Relaxed point defects in Lu2Ru2O7 (Fd-3m)

Each is one defect in a periodic cell, named by the atoms that it adds and removes. Nearby atoms may have rearranged, and its site needn't be the most stable one. Unless it was free, the lattice is the bulk crystal's, which may come from another functional.

One interstitial B atom (BLu16O56Ru16, net moment 0.9 μB), relaxed in r2SCAN with the lattice free:
89
Lattice="-10.0743 -0.0138 0.0542 4.9761 -5.0273 10.0224 20.0402 0.0651 20.0092" pbc="T T T"
Ru -2.557 -0.051 2.523
Lu -7.548 -0.031 2.541
O 0.886 -1.265 3.712
O -6.286 -1.285 3.801
O -3.407 -1.311 3.792
Ru 0 -0.044 5.022
Lu -7.519 -2.536 5.093
O -1.284 -1.273 5.921
O -3.873 -1.553 6.241
O 1.262 -0.924 6.261
O 3.756 -1.279 6.661
Lu -2.557 -0.025 7.544
Ru 2.481 -0.022 7.529
Ru -5.061 -2.558 7.591
Lu 0.054 -2.495 7.579
O -4.042 -3.856 8.712
O 3.621 -3.392 8.74
O -1.374 -3.946 8.751
O 5.913 -1.259 8.762
O -1.289 -1.244 8.818
O 1.568 -1.232 8.817
O 1.173 -3.786 9.169
Ru 5.006 -0.03 10.037
Lu 10.014 0.018 10.029
Ru 2.445 -2.514 10.055
Lu 7.546 -2.464 10.121
Lu 4.852 -5.022 10.151
O 3.73 -1.285 10.926
O -0.975 -3.779 11.32
O 3.339 -3.798 11.302
O 6.23 -3.77 11.324
O 6.236 -0.898 11.298
O 1.215 -1.635 11.351
O 8.786 -1.225 11.648
Ru 10.022 -2.503 12.546
Ru 7.518 0.021 12.529
Lu 4.994 -2.507 12.553
Lu 2.478 0.025 12.578
O 1.177 -3.829 13.455
O 3.711 -4.162 13.783
O 8.723 -3.406 13.775
O 6.622 -1.262 13.77
O 10.915 -1.298 13.849
O 3.744 -1.25 13.836
O 6.218 -3.777 14.183
Lu 9.987 -5.01 15.033
Lu 2.513 -2.656 14.958
Ru 7.464 -2.503 15.055
O 8.748 -1.259 15.947
O 4.075 -3.826 16.314
O 8.369 -3.802 16.29
O 11.245 -3.682 16.278
O 6.119 -1.601 16.276
O 11.35 -0.577 16.394
O 13.479 -1.452 16.761
B 12.284 -1.059 17.322
Lu 7.499 0.033 17.546
Lu 9.864 -2.628 17.601
Ru 4.938 -2.544 17.59
O 6.24 -3.744 18.416
O 11.719 -1.44 18.517
O 8.709 -4.127 18.807
O 13.795 -3.46 18.804
O 8.724 -1.241 18.838
O 15.855 -1.219 18.762
O 11.244 -3.808 19.189
Ru 12.512 -2.532 20.034
Lu 7.432 -2.506 20.073
O 13.717 -1.199 20.892
O 11.18 -1.582 21.187
O 9.056 -3.777 21.291
O 13.396 -3.724 21.318
O 16.263 -3.74 21.28
O 16.215 -0.842 21.262
O 18.725 -1.24 21.634
Ru 9.965 -2.482 22.53
Lu 15.019 -2.477 22.554
O 11.243 -3.729 23.427
O 18.771 -3.354 23.694
O 13.743 -4.113 23.811
O 16.265 -3.773 24.132
Lu 10.092 -4.962 24.939
Ru 14.964 -4.982 25.032
Ru 17.53 -2.507 25.053
O 18.665 -3.8 26.096
O 14.062 -3.754 26.325
O 21.325 -3.711 26.275
Ru 17.24 -3.767 27.317
Ru 19.936 -4.962 30.025
